Relaxed structures: Pm-3m ErMg(110) on F-43m AlSb(110)

4 cells of ErMg(110) on 3 of AlSb(110), with [001] along [1-1-2]; the film is strained by +0.7% and +0.7% in the plane and −0.2% along its normal. The learned potential PET-MAD placed the film on the substrate, for up to three pairs of terminations. DFT then relaxed up to 6 Å on each side of the interface, with the rest of the substrate held and the rest of the film rigid, and the same atoms of each slab alone.

The strained slab of Pm-3m ErMg(110) alone (20 Er and 20 Mg atoms), relaxed in r2SCAN+rVV10:
40
Lattice="4.3594 6.1652 0 -8.7189 6.1652 0 0 0 24" pbc="T T F"
Mg -3.272 3.68 6.548
Mg -7.631 6.763 6.548
Mg -1.092 6.763 6.548
Mg -5.451 9.845 6.548
Er -0.002 3.68 6.894
Er -4.362 6.762 6.894
Er 2.178 6.763 6.894
Er -2.182 9.845 6.894
Er -2.182 5.222 9.233
Er -6.542 8.305 9.233
Er -0.003 8.305 9.233
Er -4.362 11.387 9.233
Mg -1.093 2.139 9.444
Mg -5.452 5.222 9.444
Mg 1.087 5.222 9.444
Mg -3.272 8.305 9.444
Mg -3.277 3.684 12.003
Er -0.007 3.684 12.003
Mg -7.636 6.766 12.003
Er -4.367 6.766 12.003
Mg -1.097 6.766 12.003
Er 2.173 6.766 12.003
Mg -5.456 9.849 12.003
Er -2.187 9.849 12.003
Mg -1.091 2.139 14.641
Mg -5.45 5.222 14.641
Mg 1.089 5.222 14.641
Mg -3.271 8.305 14.641
Er -2.184 5.221 14.731
Er -6.543 8.303 14.731
Er -0.004 8.303 14.731
Er -4.364 11.386 14.731
Er 0.003 3.676 17.249
Er -4.357 6.759 17.249
Er 2.182 6.759 17.249
Er -2.177 9.842 17.249
Mg -3.263 3.678 17.412
Mg -7.623 6.761 17.412
Mg -1.083 6.761 17.412
Mg -5.443 9.843 17.412
